Relaxed crystal structures

Bi3Sb2Te2 (C2/m), relaxed in r2SCAN+rVV10:
{"group": "C2/m", "cell": {"a": 15.59, "b": 4.449, "c": 7.494, "beta": 110.45}, "sites": [["Bi", "2a", 0, 0, 0], ["Bi", "4i", 0.3013, 0, 0.334], ["Sb", "4i", 0.0805, 0, 0.4476], ["Te", "4i", 0.3555, 0, 0.9791]]}

Li5SbTe (P4/mmm), relaxed in r2SCAN+rVV10:
{"group": "P4/mmm", "cell": {"a": 4.536, "c": 6.709}, "sites": [["Sb", "1a", 0, 0, 0], ["Te", "1d", 0.5, 0.5, 0.5], ["Li", "4i", 0, 0.5, 0.2621], ["Li", "1c", 0.5, 0.5, 0]]}

Sr2Mg2Sb2Te (R-3m), relaxed in r2SCAN+rVV10:
{"group": "R-3m", "cell": {"a": 4.706, "c": 35.044}, "sites": [["Te", "3a", 0, 0, 0], ["Mg", "6c", 0, 0, 0.1382], ["Sb", "6c", 0, 0, 0.2209], ["Sr", "6c", 0, 0, 0.3882]]}

Ba2Mg2Sb2Te (R-3m), relaxed in r2SCAN+rVV10:
{"group": "R-3m", "cell": {"a": 4.813, "c": 36.838}, "sites": [["Te", "3a", 0, 0, 0], ["Mg", "6c", 0, 0, 0.1393], ["Sb", "6c", 0, 0, 0.2177], ["Ba", "6c", 0, 0, 0.3898]]}

KBa3SbTe2 (Cc), relaxed in r2SCAN+rVV10:
{"group": "Cc", "cell": {"a": 10.465, "b": 14.717, "c": 8.927, "beta": 124.7}, "sites": [["K", "4a", 0, 0.248, 0], ["Ba", "4a", 0.0452, 0.4235, 0.36], ["Ba", "4a", 0.1276, 0.0079, 0.2227], ["Ba", "4a", 0.2838, 0.3177, 0.8786], ["Sb", "4a", 0.374, 0.1176, 0.1144], ["Te", "4a", 0.1721, 0.1887, 0.4961], ["Te", "4a", 0.3136, 0.4486, 0.2452]]}

NaSr2SbTe (P4/nmm), relaxed in r2SCAN+rVV10:
{"group": "P4/nmm", "origin": 2, "cell": {"a": 4.754, "c": 15.033}, "sites": [["Na", "2a", 0.75, 0.25, 0], ["Sb", "2c", 0.25, 0.25, 0.1432], ["Sr", "2c", 0.25, 0.25, 0.38], ["Te", "2c", 0.25, 0.25, 0.602], ["Sr", "2c", 0.25, 0.25, 0.8146]]}

Ba4Sb2Te (I-42d), relaxed in r2SCANh:
{"group": "I-42d", "cell": {"a": 10.526, "c": 10.502}, "sites": [["Ba", "16e", 0.0728, 0.3224, 0.9407], ["Sb", "8d", 0.3704, 0.25, 0.125], ["Te", "4a", 0, 0, 0]]}

Ba4Sb2Te (Cc), relaxed in r2SCAN+rVV10:
{"group": "Cc", "cell": {"a": 10.46, "b": 14.766, "c": 9.039, "beta": 125.31}, "sites": [["Ba", "4a", 0, 0.0006, 0], ["Ba", "4a", 0.0687, 0.4337, 0.8548], ["Ba", "4a", 0.1053, 0.2502, 0.219], ["Ba", "4a", 0.3266, 0.1748, 0.855], ["Sb", "4a", 0.2515, 0.3739, 0.6107], ["Sb", "4a", 0.3096, 0.0623, 0.4784], ["Te", "4a", 0.4388, 0.3107, 0.2327]]}

Ba4Sb2Te (Pbam), relaxed in r2SCAN+rVV10:
{"group": "Pbam", "cell": {"a": 8.768, "b": 13.788, "c": 5.267}, "sites": [["Te", "2a", 0, 0, 0], ["Sb", "4h", 0.0827, 0.3119, 0.5], ["Ba", "4h", 0.2533, 0.0455, 0.5], ["Ba", "4g", 0.3467, 0.2766, 0]]}
